Relaxed structures from a DFT study of gaseous WOCl4(PMe3); name: tetrachlorooxo(trimethylphosphine)tungsten

They can include metastable forms and fragments. An ion may have rearranged or come apart. Learned potentials proposed many of the starting structures.

The neutral form of WOCl4(PMe3) (3 C, 4 Cl, 9 H, 1 O, 1 P and 1 W atoms, singlet), relaxed in ωB97X-D3(BJ):
19
pbc="F F F"
W -1.361 1.193 -1.287
O -1.137 0.099 -2.551
Cl -2.937 -0.153 -0.268
Cl 0.598 2.306 -1.781
Cl -1.294 2.418 0.836
Cl -2.808 2.718 -2.148
C -0.497 -0.857 1.688
P 0.216 -0.216 0.158
C 1.728 0.618 0.686
C 0.756 -1.669 -0.774
H -1.289 -1.58 1.458
H -0.929 -0.021 2.255
H 0.292 -1.346 2.278
H 1.457 1.56 1.182
H 2.357 0.842 -0.185
H 2.278 -0.03 1.384
H -0.129 -2.251 -1.067
H 1.266 -1.337 -1.689
H 1.433 -2.295 -0.175

The cation of WOCl4(PMe3) (3 C, 4 Cl, 9 H, 1 O, 1 P and 1 W atoms, charge +1, doublet), relaxed in ωB97X-D3(BJ):
19
pbc="F F F"
W 1.098 -1.829 2.407
O 2.495 -1.08 1.915
Cl 1.636 -3.998 2.572
Cl 1.081 -1.613 4.637
Cl -0.449 -0.091 2.377
Cl 0.085 -2.386 0.387
C -1.531 1.911 -0.316
P -0.551 0.453 -0.669
C 1.198 0.837 -0.675
C -1.055 -0.287 -2.223
H -1.195 2.364 0.626
H -1.41 2.636 -1.139
H -2.592 1.634 -0.23
H 1.778 -0.077 -0.865
H 1.487 1.26 0.296
H 1.401 1.573 -1.471
H -0.936 0.453 -3.032
H -0.43 -1.166 -2.434
H -2.109 -0.594 -2.163

The anion of WOCl4(PMe3) (3 C, 4 Cl, 9 H, 1 O, 1 P and 1 W atoms, charge -1, doublet), relaxed in ωB97X-D3(BJ):
19
pbc="F F F"
W -0.975 1.332 -1.425
O -0.733 0.161 -2.622
Cl -3.06 0.393 -0.701
Cl 1.16 2.365 -1.78
Cl -0.968 2.542 0.793
Cl -2.083 3.122 -2.496
C -0.835 -0.792 1.588
P 0.153 -0.235 0.175
C 1.699 0.353 0.914
C 0.627 -1.78 -0.657
H -1.739 -1.289 1.212
H -1.144 0.095 2.157
H -0.251 -1.477 2.223
H 1.485 1.289 1.448
H 2.413 0.574 0.11
H 2.112 -0.401 1.602
H -0.28 -2.24 -1.075
H 1.293 -1.534 -1.496
H 1.124 -2.481 0.031

The neutral form of WOCl3(PMe3) (3 C, 3 Cl, 9 H, 1 O, 1 P and 1 W atoms, doublet), relaxed in ωB97X-D3(BJ):
18
pbc="F F F"
W 2.031 -0.055 -0.986
O 1.967 1.522 -1.544
Cl 2.721 -0.191 1.232
Cl 4.065 -0.963 -1.652
Cl 0.932 -1.551 -2.389
C -0.352 1.341 1.358
P -0.231 0.054 0.094
C -0.691 -1.494 0.904
C -1.558 0.427 -1.076
H 0.383 1.143 2.148
H -0.119 2.312 0.898
H -1.366 1.37 1.785
H -1.686 -1.41 1.365
H 0.056 -1.727 1.675
H -0.696 -2.3 0.156
H -1.339 1.387 -1.566
H -1.594 -0.356 -1.845
H -2.526 0.49 -0.557

The cation of WOCl3(PMe3) (3 C, 3 Cl, 9 H, 1 O, 1 P and 1 W atoms, charge +1, singlet), relaxed in ωB97X-D3(BJ):
18
pbc="F F F"
W 2.052 -0.111 -1.011
O 1.938 1.456 -1.549
Cl 2.652 -0.073 1.16
Cl 3.996 -0.999 -1.686
Cl 0.824 -1.422 -2.372
C -0.302 1.336 1.354
P -0.242 0.028 0.115
C -0.677 -1.523 0.917
C -1.538 0.433 -1.07
H 0.356 1.105 2.2
H 0.013 2.287 0.9
H -1.337 1.434 1.714
H -1.667 -1.425 1.387
H 0.066 -1.765 1.69
H -0.709 -2.332 0.174
H -1.266 1.35 -1.613
H -1.681 -0.383 -1.789
H -2.477 0.602 -0.523

The anion of WOCl3(PMe3) (3 C, 3 Cl, 9 H, 1 O, 1 P and 1 W atoms, charge -1, singlet), relaxed in ωB97X-D3(BJ):
18
pbc="F F F"
W 1.864 0.446 -1.083
O 1.457 2.041 -1.473
Cl 2.918 0.106 1.059
Cl 4.069 0.067 -2.028
Cl 1.108 -1.254 -2.618
C -0.529 1.11 1.525
P -0.197 0.055 0.076
C -0.294 -1.631 0.747
C -1.726 0.214 -0.902
H 0.319 1.006 2.216
H -0.571 2.156 1.188
H -1.472 0.844 2.031
H -1.244 -1.803 1.277
H 0.553 -1.777 1.433
H -0.195 -2.339 -0.089
H -1.789 1.245 -1.279
H -1.643 -0.462 -1.765
H -2.628 -0.023 -0.314
